Relaxed surfaces of Ba2ScO4 (I4/mmm)

Miller indices refer to the conventional cell with roughly a = 4.2 Å, c = 13.4 Å. A slab's termination, or an adsorbate's site, needn't be the most stable one. Unless it was free, the lattice is the bulk crystal's, which may come from another functional.

A (001) slab (4 Ba, 8 O and 2 Sc atoms, net moment 2 μB), relaxed in RPBE:
14
Lattice="4.2533 0 0 0 4.2533 0 0 0 26.8813" pbc="T T F"
O 0 0 7.921
Ba 2.127 2.127 8.179
O 2.127 0 10.014
O 0 2.127 10.014
Sc 0 0 10.072
Ba 2.127 2.127 11.998
O 0 0 12.215
O 2.127 2.127 14.666
Ba 0 0 14.884
Sc 2.127 2.127 16.809
O 2.127 0 16.868
O 0 2.127 16.868
Ba 0 0 18.702
O 2.127 2.127 18.96

A (001) slab with N added as an adsorbate (8 Ba, 1 N, 16 O and 4 Sc atoms, net moment 1.1 μB), relaxed in RPBE with the first 18 atoms held:
29
Lattice="4.2533 4.2533 0 -4.2533 4.2533 0 0 0 26.8813" pbc="T T F"
O 0 0 6.671
O 0 4.253 6.671
Ba -2.127 2.127 6.929
Ba 2.127 2.127 6.929
Sc 0 0 8.822
O 0 2.127 8.764
O -2.127 4.253 8.764
Sc 0 4.253 8.822
O 2.127 4.253 8.764
O 0 6.38 8.764
Ba -2.127 2.127 10.748
Ba 2.127 2.127 10.748
O 0 0 10.965
O 0 4.253 10.965
O -2.127 2.127 13.416
O 2.127 2.127 13.416
Ba 0 0 13.634
Ba 0 4.253 13.634
Sc -2.127 2.127 15.556
O 0 2.128 15.613
Sc 2.127 2.127 15.556
O -2.126 4.253 15.613
O 2.126 4.253 15.613
O 0 6.379 15.613
Ba 0 0 17.48
Ba 0 4.253 17.467
O -2.127 2.127 17.696
O 2.127 2.127 17.696
N 0 0 20.953

A (001) slab with N added as an adsorbate (8 Ba, 1 N, 16 O and 4 Sc atoms, net moment 2 μB), relaxed in RPBE with the first 18 atoms held:
29
Lattice="4.2533 4.2533 0 -4.2533 4.2533 0 0 0 26.8813" pbc="T T F"
O 0 0 6.671
O 0 4.253 6.671
Ba -2.127 2.127 6.929
Ba 2.127 2.127 6.929
Sc 0 0 8.822
O 0 2.127 8.764
O -2.127 4.253 8.764
Sc 0 4.253 8.822
O 2.127 4.253 8.764
O 0 6.38 8.764
Ba -2.127 2.127 10.748
Ba 2.127 2.127 10.748
O 0 0 10.965
O 0 4.253 10.965
O -2.127 2.127 13.416
O 2.127 2.127 13.416
Ba 0 0 13.634
Ba 0 4.253 13.634
Sc -2.125 2.127 15.367
Sc 2.125 2.127 15.367
O 0 6.38 15.746
O 0 2.127 15.856
O -2.127 4.253 15.87
O 2.127 4.253 15.87
Ba 0 4.298 17.467
Ba 0 8.462 17.467
O -1.109 6.38 18.929
O 1.109 6.38 18.929
N 0 6.38 19.691

A (001) slab with O added as an adsorbate (8 Ba, 17 O and 4 Sc atoms, net moment 2 μB), relaxed in RPBE with the first 18 atoms held:
29
Lattice="4.2533 4.2533 0 -4.2533 4.2533 0 0 0 26.8813" pbc="T T F"
O 0 0 6.671
O 0 4.253 6.671
Ba -2.127 2.127 6.929
Ba 2.127 2.127 6.929
Sc 0 0 8.822
O 0 2.127 8.764
O -2.127 4.253 8.764
Sc 0 4.253 8.822
O 2.127 4.253 8.764
O 0 6.38 8.764
Ba -2.127 2.127 10.748
Ba 2.127 2.127 10.748
O 0 0 10.965
O 0 4.253 10.965
O -2.127 2.127 13.416
O 2.127 2.127 13.416
Ba 0 0 13.634
Ba 0 4.253 13.634
Sc -2.113 6.38 15.382
Sc 2.113 6.38 15.382
O 0 6.38 15.625
O 0 2.127 15.825
O -2.127 4.253 15.817
O 2.127 4.253 15.817
Ba 0 4.278 17.499
Ba 0 8.482 17.499
O -1.235 6.38 18.594
O 1.235 6.38 18.594
O 0 6.38 19.423

A (001) slab with O added as an adsorbate (8 Ba, 17 O and 4 Sc atoms, net moment 2 μB), relaxed in RPBE with the first 18 atoms held:
29
Lattice="4.2533 4.2533 0 -4.2533 4.2533 0 0 0 26.8813" pbc="T T F"
O 0 0 6.671
O 0 4.253 6.671
Ba -2.127 2.127 6.929
Ba 2.127 2.127 6.929
Sc 0 0 8.822
O 0 2.127 8.764
O -2.127 4.253 8.764
Sc 0 4.253 8.822
O 2.127 4.253 8.764
O 0 6.38 8.764
Ba -2.127 2.127 10.748
Ba 2.127 2.127 10.748
O 0 0 10.965
O 0 4.253 10.965
O -2.127 2.127 13.416
O 2.127 2.127 13.416
Ba 0 0 13.634
Ba 0 4.253 13.634
Sc -2.117 2.125 15.35
Sc 2.119 2.13 15.453
O -0.018 2.12 15.733
O -2.111 4.216 15.799
O 2.125 4.287 15.818
O 0.021 6.382 15.765
Ba 0.004 4.279 17.455
Ba 0.018 8.475 17.47
O 1.866 2.017 18.047
O -0.251 6.383 19.162
O -1.584 6.873 19.16

A (001) slab (8 Ba, 16 O and 4 Sc atoms, net moment 4 μB), relaxed in RPBE with the first 18 atoms held:
28
Lattice="4.2533 4.2533 0 -4.2533 4.2533 0 0 0 26.8813" pbc="T T F"
O 0 0 6.671
O 0 4.253 6.671
Ba -2.127 2.127 6.929
Ba 2.127 2.127 6.929
Sc 0 0 8.822
O 0 2.127 8.764
O -2.127 4.253 8.764
Sc 0 4.253 8.822
O 2.127 4.253 8.764
O 0 6.38 8.764
Ba -2.127 2.127 10.748
Ba 2.127 2.127 10.748
O 0 0 10.965
O 0 4.253 10.965
O -2.127 2.127 13.416
O 2.127 2.127 13.416
Ba 0 0 13.634
Ba 0 4.253 13.634
Sc -2.104 2.127 15.558
Sc 2.104 2.127 15.558
O -2.127 4.253 15.61
O 2.127 4.253 15.61
O 0 6.38 15.553
O 0 2.127 15.69
Ba 0 4.326 17.457
Ba 0 8.434 17.457
O -1.914 6.38 17.701
O 1.914 6.38 17.701

A (001) slab with CO added as an adsorbate (8 Ba, 1 C, 17 O and 4 Sc atoms, net moment 4 μB), relaxed in RPBE with the first 18 atoms held:
30
Lattice="4.2533 4.2533 0 -4.2533 4.2533 0 0 0 26.8813" pbc="T T F"
O 0 0 6.671
O 0 4.253 6.671
Ba -2.127 2.127 6.929
Ba 2.127 2.127 6.929
Sc 0 0 8.822
O 0 2.127 8.764
O -2.127 4.253 8.764
Sc 0 4.253 8.822
O 2.127 4.253 8.764
O 0 6.38 8.764
Ba -2.127 2.127 10.748
Ba 2.127 2.127 10.748
O 0 0 10.965
O 0 4.253 10.965
O -2.127 2.127 13.416
O 2.127 2.127 13.416
Ba 0 0 13.634
Ba 0 4.253 13.634
Sc 2.126 2.147 15.55
O -0.001 2.13 15.601
O -2.127 4.252 15.552
O 0.001 6.376 15.608
Sc 2.127 6.354 15.563
O 2.124 4.25 15.684
Ba -4.184 4.25 17.479
Ba -0.068 4.249 17.452
O -2.116 2.314 17.71
O -2.128 6.145 17.689
C -3.013 3.062 20.449
O -2.314 2.516 21.17

A (001) slab with CO added as an adsorbate (8 Ba, 1 C, 17 O and 4 Sc atoms, net moment 4 μB), relaxed in RPBE with the first 18 atoms held:
30
Lattice="4.2533 4.2533 0 -4.2533 4.2533 0 0 0 26.8813" pbc="T T F"
O 0 0 6.671
O 0 4.253 6.671
Ba -2.127 2.127 6.929
Ba 2.127 2.127 6.929
Sc 0 0 8.822
O 0 2.127 8.764
O -2.127 4.253 8.764
Sc 0 4.253 8.822
O 2.127 4.253 8.764
O 0 6.38 8.764
Ba -2.127 2.127 10.748
Ba 2.127 2.127 10.748
O 0 0 10.965
O 0 4.253 10.965
O -2.127 2.127 13.416
O 2.127 2.127 13.416
Ba 0 0 13.634
Ba 0 4.253 13.634
O 0 2.127 15.544
O -2.127 4.253 15.605
O 2.127 4.253 15.605
Sc -2.102 6.38 15.554
Sc 2.102 6.38 15.554
O 0 6.38 15.705
Ba 0 0.076 17.459
Ba 0 4.177 17.459
O -1.874 2.127 17.698
O 1.874 2.127 17.698
C 0 6.38 21.293
O 0 6.38 22.433

A (001) slab with CO added as an adsorbate (8 Ba, 1 C, 17 O and 4 Sc atoms, net moment 2 μB), relaxed in RPBE with the first 18 atoms held:
30
Lattice="4.2533 4.2533 0 -4.2533 4.2533 0 0 0 26.8813" pbc="T T F"
O 0 0 6.671
O 0 4.253 6.671
Ba -2.127 2.127 6.929
Ba 2.127 2.127 6.929
Sc 0 0 8.822
O 0 2.127 8.764
O -2.127 4.253 8.764
Sc 0 4.253 8.822
O 2.127 4.253 8.764
O 0 6.38 8.764
Ba -2.127 2.127 10.748
Ba 2.127 2.127 10.748
O 0 0 10.965
O 0 4.253 10.965
O -2.127 2.127 13.416
O 2.127 2.127 13.416
Ba 0 0 13.634
Ba 0 4.253 13.634
Sc 2.127 6.377 15.352
O 2.128 4.312 15.731
Sc -2.127 6.344 15.714
O -0.062 2.104 15.812
O 0.062 6.356 15.812
O -2.127 4.184 15.871
Ba 0.086 4.167 17.4
Ba -0.085 8.418 17.4
O 2.126 2.374 17.817
O -1.948 2.197 20.072
C -1.697 2.103 21.219
O -1.449 2.009 22.361
